Relaxed point defects in Nb2Be3Si (Fmmm)

Each is one defect in a periodic cell, named by the atoms that it adds and removes. Nearby atoms may have rearranged, and its site needn't be the most stable one. Unless it was free, the lattice is the bulk crystal's, which may come from another functional.

One interstitial Br atom (Be36BrNb24Si12), relaxed in r2SCAN with the lattice free:
73
Lattice="6.6364 -7.2266 0 6.6401 3.6168 -6.2427 13.2802 7.2337 0" pbc="T T T"
Nb 14.909 -0.011 -6.234
Nb 18.244 0.068 -6.207
Nb 14.9 3.632 -6.241
Nb 18.231 3.568 -6.207
Nb 21.565 3.648 -6.234
Nb 11.621 3.69 -6.235
Nb 14.938 7.231 -6.241
Nb 18.217 7.174 -6.235
Br 8.279 1.815 -5.288
Be 9.976 -1.766 -5.234
Be 13.218 -1.831 -5.234
Be 16.63 -1.693 -5.235
Be 10.528 1.796 -5.203
Be 16.547 1.765 -5.22
Be 13.198 1.868 -5.214
Be 19.927 1.872 -5.22
Be 19.844 5.33 -5.235
Be 13.281 5.399 -5.192
Be 16.557 5.464 -5.192
Be 16.639 8.996 -5.214
Be 19.309 9.068 -5.203
Si 9.935 -3.599 -4.152
Be 13.172 -3.574 -4.193
Be 10.022 -0.023 -4.193
Si 13.259 0.002 -4.152
Be 16.567 0.027 -4.215
Si 19.925 0.031 -4.158
Be 13.256 3.632 -4.199
Si 16.549 3.606 -4.158
Be 19.907 3.609 -4.215
Be 16.582 7.232 -4.199
Si 10.037 3.704 -4.125
Si 19.801 7.16 -4.125
Nb 18.237 1.818 -3.159
Nb 8.277 -1.782 -3.121
Nb 11.597 -1.798 -3.067
Nb 14.917 -1.815 -3.121
Nb 4.951 1.832 -3.057
Nb 11.606 1.798 -3.057
Nb 14.904 1.817 -3.081
Nb 21.571 1.819 -3.081
Nb 14.919 5.432 -3.088
Nb 18.224 5.383 -3.12
Nb 11.614 5.481 -3.12
Nb 8.279 1.815 -2.799
Si 6.631 -3.588 -2.087
Si 3.321 0.015 -2.059
Si 16.563 -0.009 -2.087
Si 13.237 3.615 -2.059
Be 9.932 -3.573 -2.01
Si 13.236 -3.586 -2.033
Be 6.6 0.018 -1.984
Si 9.958 -0.011 -2.033
Be 13.262 -0.024 -2.01
Be 19.887 0.044 -2.02
Be 9.957 3.612 -1.984
Be 16.587 3.593 -2.02
Be 10.012 -5.306 -1.016
Be 3.4 -1.867 -1.021
Be 9.919 -1.851 -0.982
Be 6.607 -1.748 -0.996
Be 13.275 -1.746 -0.982
Be 13.181 1.709 -1.016
Be 6.583 1.785 -0.953
Be 9.974 1.845 -0.953
Be 16.66 1.82 -1.035
Be 19.815 1.817 -1.035
Be 9.951 5.378 -0.996
Be 13.158 5.497 -1.021
Nb 1.648 0.379 -0.134
Nb 14.909 3.251 -0.134
Nb 4.976 -3.649 -0.024
Nb 18.218 0.052 -0.024
